Relaxed surfaces of Ca3NiMnO6 (R-3c)

Miller indices refer to the conventional cell with roughly a = 9.2 Å, c = 10.7 Å. A slab's termination, or an adsorbate's site, needn't be the most stable one. Unless it was free, the lattice is the bulk crystal's, which may come from another functional.

A (11-20) slab with Cl added as an adsorbate (12 Ca, 1 Cl, 4 Mn, 4 Ni and 24 O atoms, net moment 1 μB), relaxed in r2SCAN with the first 22 atoms held:
45
Lattice="6.31 0 0 -0.4663 8.7453 0 0 0 22.8556" pbc="T T F"
Ca 0.783 0.593 6.468
Ca 2.139 3.78 6.468
O 0.181 5.52 6.458
O 2.274 7.598 6.458
O 2.802 1.633 6.929
O 0.12 2.739 6.929
Ca 4.383 6.559 6.884
O 5.058 0.093 7.345
O 4.174 4.28 7.345
Ni 4.616 2.186 7.822
Mn 6.011 4.383 7.836
Ni 1.228 6.559 7.848
Mn 2.755 8.735 7.836
O 1.527 4.527 8.476
O 0.929 8.591 8.476
O 5.675 5.968 8.858
O 3.09 7.15 8.858
Ca 1.461 2.186 9.23
O 3.642 1.086 9.359
O 5.59 3.286 9.359
Ca 3.576 4.965 9.611
Ca 5.19 8.153 9.611
Ca 2.025 8.138 10.74
Ca 0.447 4.986 10.776
O 0.438 1.073 10.943
O 2.406 3.322 11.005
Ca 4.613 2.177 11.143
O -0.088 7.126 11.503
O 2.574 6.019 11.557
O 4.706 4.577 11.828
O 4.078 8.497 11.886
Mn 0.07 0 12.488
Ni 1.5 2.165 12.51
Mn 2.875 4.399 12.529
Ni 4.422 6.569 12.521
O 1.891 0.159 12.892
O 1.076 4.372 13.08
O 5.956 1.646 13.354
O 3.306 2.756 13.37
Ca 1.328 6.672 13.753
O 5.429 7.593 13.842
Ca 5.356 3.779 13.91
O 3.542 5.486 13.854
Ca 3.907 0.59 14.037
Cl 2.303 7.894 15.951

A (11-20) slab (12 Ca, 4 Mn, 4 Ni and 24 O atoms), relaxed in r2SCAN with the first 22 atoms held:
44
Lattice="6.31 0 0 -0.4663 8.7453 0 0 0 22.8556" pbc="T T F"
Ca 0.783 0.593 6.468
Ca 2.139 3.78 6.468
O 0.181 5.52 6.458
O 2.274 7.598 6.458
O 2.802 1.633 6.929
O 0.12 2.739 6.929
Ca 4.383 6.559 6.884
O 5.058 0.093 7.345
O 4.174 4.28 7.345
Ni 4.616 2.186 7.822
Mn 6.011 4.383 7.836
Ni 1.228 6.559 7.848
Mn 2.755 8.735 7.836
O 1.527 4.527 8.476
O 0.929 8.591 8.476
O 5.675 5.968 8.858
O 3.09 7.15 8.858
Ca 1.461 2.186 9.23
O 3.642 1.086 9.359
O 5.59 3.286 9.359
Ca 3.576 4.965 9.611
Ca 5.19 8.153 9.611
Ca 0.421 4.969 10.747
Ca 2.036 8.153 10.744
O 0.485 1.087 10.997
O 2.439 3.288 10.999
Ca 4.619 2.187 11.124
O 2.525 5.97 11.499
O -0.057 7.152 11.499
O 4.686 4.527 11.882
O 4.085 8.588 11.885
Ni 1.461 2.188 12.54
Mn 2.86 4.383 12.52
Ni 4.385 6.56 12.51
Mn -0.397 8.734 12.52
O 1.904 0.099 13.01
O 1.022 4.282 13.013
O 5.96 1.635 13.431
O 3.276 2.741 13.429
Ca 1.237 6.561 13.476
Ca 3.943 0.601 13.889
Ca 5.298 3.783 13.889
O 3.341 5.521 13.899
O 5.434 7.595 13.898
